Relaxed structures from a DFT study of SiMe3Cl adsorbed on bare Ge(100), with buckled dimers (p(2×2))

They can include metastable forms and reference structures, such as a clean host or a free molecule. Learned potentials proposed many of the starting structures, and made any amorphous part.

A slab (C3ClGe56H25Si), relaxed in r2SCAN+rVV10 with the first 32 atoms held:
86
Lattice="11.3135 0 0 0 11.3135 0 0 0 31" pbc="T T F"
H 3.683 0.842 5.007
H 9.322 0.855 5
H 4.815 1.974 5.007
H 10.459 1.992 5
H 0.855 3.665 5
H 6.498 3.683 5.007
H 1.992 4.802 5
H 7.63 4.815 5.007
H 3.665 6.511 5
H 9.34 6.498 5.007
H 4.802 7.649 5
H 10.472 7.63 5.007
H 0.842 9.34 5.007
H 6.511 9.322 5
H 1.974 10.472 5.007
H 7.649 10.459 5
Ge 2.828 0 5.938
Ge 8.485 0 5.938
Ge 0 2.828 5.938
Ge 5.657 2.828 5.938
Ge 2.828 5.657 5.938
Ge 8.485 5.657 5.938
Ge 0 8.485 5.938
Ge 5.657 8.485 5.938
Ge 1.414 1.414 7.353
Ge 7.071 1.414 7.353
Ge 4.243 4.243 7.353
Ge 9.899 4.243 7.353
Ge 1.414 7.071 7.353
Ge 7.071 7.071 7.353
Ge 4.243 9.899 7.353
Ge 9.899 9.899 7.353
Ge 11.307 0.007 8.761
Ge 8.535 2.784 8.756
Ge 2.783 2.872 8.764
Ge 0.006 5.644 8.757
Ge 5.648 5.667 8.76
Ge 2.874 8.444 8.758
Ge 8.439 8.529 8.763
Ge 5.662 11.306 8.76
Ge 4.212 1.426 10.087
Ge 7.094 4.216 10.072
Ge 9.873 7.081 10.078
Ge 1.436 9.873 10.08
Ge 9.926 1.396 10.262
Ge 1.391 4.269 10.265
Ge 4.265 7.055 10.261
Ge 7.045 9.926 10.264
Ge 11.306 8.475 11.448
Ge 2.81 0.005 11.48
Ge 5.662 2.823 11.452
Ge 8.473 5.652 11.472
Ge 8.489 0.004 11.712
Ge 11.311 2.837 11.728
Ge 2.819 5.677 11.717
Ge 5.643 8.499 11.726
Ge 4.239 4.12 13.021
Ge 9.898 9.746 13.002
Ge 1.576 1.46 13.057
Ge 7.106 1.566 13.051
Ge 9.742 4.217 13.068
Ge 7.231 7.135 13.062
Ge 1.439 7.244 13.067
Ge 4.063 9.865 13.077
Ge 4.965 0.692 13.812
Ge 6.364 4.995 13.837
Ge 10.611 6.366 13.833
Ge 0.646 10.683 13.957
Ge 3.32 2.412 14.618
Ge 8.947 8.082 14.647
Ge 8.027 3.276 14.663
Ge 2.372 8.93 14.721
H 0.631 3.045 15.749
Cl 10.584 0.035 16.201
H 10.444 3.388 16.628
C 0.167 3.058 16.738
H 2.472 0.614 16.863
H 0.705 3.79 17.346
Si 0.23 1.39 17.54
C 1.928 0.702 17.806
H 1.877 11.027 18.267
H 2.508 1.36 18.459
H 9.472 1.63 18.858
C 10.495 1.318 19.07
H 10.469 0.311 19.489
H 10.902 1.991 19.83

A slab (C3ClGe56H25Si), relaxed in r2SCAN+rVV10 with the first 32 atoms held:
86
Lattice="11.3135 0 0 0 11.3135 0 0 0 31" pbc="T T F"
H 3.683 0.842 5.007
H 9.322 0.855 5
H 4.815 1.974 5.007
H 10.459 1.992 5
H 0.855 3.665 5
H 6.498 3.683 5.007
H 1.992 4.802 5
H 7.63 4.815 5.007
H 3.665 6.511 5
H 9.34 6.498 5.007
H 4.802 7.649 5
H 10.472 7.63 5.007
H 0.842 9.34 5.007
H 6.511 9.322 5
H 1.974 10.472 5.007
H 7.649 10.459 5
Ge 2.828 0 5.938
Ge 8.485 0 5.938
Ge 0 2.828 5.938
Ge 5.657 2.828 5.938
Ge 2.828 5.657 5.938
Ge 8.485 5.657 5.938
Ge 0 8.485 5.938
Ge 5.657 8.485 5.938
Ge 1.414 1.414 7.353
Ge 7.071 1.414 7.353
Ge 4.243 4.243 7.353
Ge 9.899 4.243 7.353
Ge 1.414 7.071 7.353
Ge 7.071 7.071 7.353
Ge 4.243 9.899 7.353
Ge 9.899 9.899 7.353
Ge 11.304 0.009 8.76
Ge 8.527 2.782 8.757
Ge 2.785 2.874 8.764
Ge 0.013 5.65 8.757
Ge 5.65 5.663 8.761
Ge 2.874 8.435 8.756
Ge 8.441 8.531 8.763
Ge 5.664 11.308 8.76
Ge 4.231 1.445 10.086
Ge 7.098 4.22 10.079
Ge 9.89 7.097 10.077
Ge 1.441 9.876 10.072
Ge 9.915 1.392 10.261
Ge 1.387 4.265 10.265
Ge 4.26 7.044 10.261
Ge 7.045 9.925 10.263
Ge 8.496 5.664 11.448
Ge 5.653 2.846 11.479
Ge 0.005 8.497 11.471
Ge 2.835 11.308 11.452
Ge 8.472 0.013 11.726
Ge 11.294 2.838 11.717
Ge 2.82 5.658 11.727
Ge 5.654 8.48 11.711
Ge 1.538 1.418 13.021
Ge 7.225 7.072 13.001
Ge 4.091 9.863 13.05
Ge 7.106 1.594 13.077
Ge 4.197 4.08 13.056
Ge 9.727 4.217 13.067
Ge 1.44 7.229 13.067
Ge 9.836 9.739 13.061
Ge 4.966 0.69 13.812
Ge 10.605 6.359 13.833
Ge 0.662 10.606 13.835
Ge 6.287 5.011 13.954
Ge 3.247 2.336 14.617
Ge 8.889 8.023 14.646
Ge 8.04 3.285 14.722
Ge 2.381 8.944 14.662
H 2.606 5.032 15.711
Cl 5.606 6.399 16.19
H 2.235 6.529 16.585
C 2.576 5.497 16.699
H 5.026 3.206 16.889
H 1.843 4.951 17.299
Si 4.234 5.455 17.523
C 4.926 3.764 17.822
H 5.909 3.825 18.293
H 4.263 3.191 18.476
H 3.968 7.546 18.801
C 4.279 6.527 19.037
H 5.279 6.564 19.472
H 3.594 6.131 19.792

A slab (C3ClGe56H25Si), relaxed in r2SCAN+rVV10 with the first 32 atoms held:
86
Lattice="11.3135 0 0 0 11.3135 0 0 0 31" pbc="T T F"
H 3.683 0.842 5.007
H 9.322 0.855 5
H 4.815 1.974 5.007
H 10.459 1.992 5
H 0.855 3.665 5
H 6.498 3.683 5.007
H 1.992 4.802 5
H 7.63 4.815 5.007
H 3.665 6.511 5
H 9.34 6.498 5.007
H 4.802 7.649 5
H 10.472 7.63 5.007
H 0.842 9.34 5.007
H 6.511 9.322 5
H 1.974 10.472 5.007
H 7.649 10.459 5
Ge 2.828 0 5.938
Ge 8.485 0 5.938
Ge 0 2.828 5.938
Ge 5.657 2.828 5.938
Ge 2.828 5.657 5.938
Ge 8.485 5.657 5.938
Ge 0 8.485 5.938
Ge 5.657 8.485 5.938
Ge 1.414 1.414 7.353
Ge 7.071 1.414 7.353
Ge 4.243 4.243 7.353
Ge 9.899 4.243 7.353
Ge 1.414 7.071 7.353
Ge 7.071 7.071 7.353
Ge 4.243 9.899 7.353
Ge 9.899 9.899 7.353
Ge 11.306 0.007 8.764
Ge 8.533 2.781 8.763
Ge 2.781 2.871 8.757
Ge 0.006 5.647 8.761
Ge 5.648 5.666 8.758
Ge 2.871 8.443 8.762
Ge 8.442 8.533 8.757
Ge 5.667 11.307 8.761
Ge 4.213 1.433 10.078
Ge 7.093 4.22 10.077
Ge 9.88 7.1 10.078
Ge 1.436 9.877 10.09
Ge 9.924 1.39 10.272
Ge 1.383 4.253 10.259
Ge 4.264 7.049 10.259
Ge 7.061 9.931 10.26
Ge 2.819 0.014 11.475
Ge 5.645 2.834 11.457
Ge 8.479 5.668 11.458
Ge 11.299 8.494 11.474
Ge 8.495 0.001 11.741
Ge 0 2.82 11.74
Ge 2.813 5.653 11.7
Ge 5.661 8.502 11.7
Ge 7.086 1.577 13.049
Ge 4.185 4.091 13.043
Ge 9.739 4.229 13.05
Ge 7.223 7.131 13.043
Ge 1.449 7.219 13.04
Ge 4.096 9.866 13.041
Ge 1.572 1.427 13.081
Ge 9.889 9.743 13.08
Ge 4.957 0.69 13.837
Ge 6.309 5.006 13.789
Ge 10.625 6.359 13.837
Ge 0.699 10.616 13.986
Ge 7.978 3.337 14.616
Ge 3.276 2.387 14.672
Ge 8.928 8.039 14.672
Ge 2.445 8.87 14.658
H 8.707 0.324 15.503
H 10.989 2.605 15.518
C 8.676 0.392 16.593
C 10.914 2.629 16.607
Cl 0.409 10.896 16.671
H 7.847 1.051 16.861
H 10.253 3.456 16.876
H 0.598 2.829 17.007
H 8.474 10.705 16.985
Si 10.276 1.026 17.277
C 10.31 0.978 19.132
H 11.297 1.239 19.518
H 9.591 1.698 19.531
H 10.043 11.304 19.51

A slab (C3ClGe56H25Si), relaxed in r2SCAN+rVV10 with the first 32 atoms held:
86
Lattice="11.3135 0 0 0 11.3135 0 0 0 31" pbc="T T F"
H 3.683 0.842 5.007
H 9.322 0.855 5
H 4.815 1.974 5.007
H 10.459 1.992 5
H 0.855 3.665 5
H 6.498 3.683 5.007
H 1.992 4.802 5
H 7.63 4.815 5.007
H 3.665 6.511 5
H 9.34 6.498 5.007
H 4.802 7.649 5
H 10.472 7.63 5.007
H 0.842 9.34 5.007
H 6.511 9.322 5
H 1.974 10.472 5.007
H 7.649 10.459 5
Ge 2.828 0 5.938
Ge 8.485 0 5.938
Ge 0 2.828 5.938
Ge 5.657 2.828 5.938
Ge 2.828 5.657 5.938
Ge 8.485 5.657 5.938
Ge 0 8.485 5.938
Ge 5.657 8.485 5.938
Ge 1.414 1.414 7.353
Ge 7.071 1.414 7.353
Ge 4.243 4.243 7.353
Ge 9.899 4.243 7.353
Ge 1.414 7.071 7.353
Ge 7.071 7.071 7.353
Ge 4.243 9.899 7.353
Ge 9.899 9.899 7.353
Ge 11.304 0.009 8.76
Ge 8.531 2.787 8.758
Ge 2.782 2.873 8.763
Ge 0.005 5.649 8.76
Ge 5.651 5.665 8.761
Ge 2.878 8.44 8.757
Ge 8.439 8.529 8.765
Ge 5.663 11.301 8.757
Ge 4.216 1.424 10.078
Ge 7.093 4.216 10.08
Ge 9.868 7.083 10.087
Ge 1.438 9.873 10.072
Ge 9.921 1.398 10.261
Ge 1.388 4.268 10.264
Ge 4.269 7.053 10.262
Ge 7.048 9.926 10.266
Ge 5.649 2.818 11.448
Ge 8.467 5.661 11.481
Ge 0.005 8.479 11.452
Ge 2.817 11.309 11.472
Ge 8.476 0.02 11.718
Ge 11.3 2.842 11.726
Ge 2.833 5.66 11.712
Ge 5.655 8.494 11.728
Ge 4.241 4.089 13.002
Ge 9.895 9.776 13.022
Ge 1.574 1.478 13.062
Ge 7.095 1.586 13.067
Ge 9.719 4.206 13.079
Ge 7.233 7.116 13.058
Ge 1.448 7.222 13.051
Ge 4.084 9.873 13.069
Ge 4.953 0.708 13.833
Ge 10.621 6.347 13.814
Ge 0.707 10.651 13.837
Ge 6.303 5.026 13.956
Ge 3.291 2.425 14.647
Ge 8.977 8.068 14.62
Ge 8.027 3.272 14.722
Ge 2.369 8.931 14.663
H 6.276 8.698 15.727
Cl 4.924 5.694 16.202
H 4.784 9.059 16.613
C 5.818 8.722 16.718
H 8.12 6.274 16.88
H 6.366 9.455 17.317
Si 5.874 7.061 17.535
C 7.57 6.373 17.818
H 7.515 5.391 18.291
H 8.147 7.038 18.467
H 3.796 7.317 18.837
C 4.817 7.003 19.058
H 4.784 5.999 19.484
H 5.221 7.679 19.816
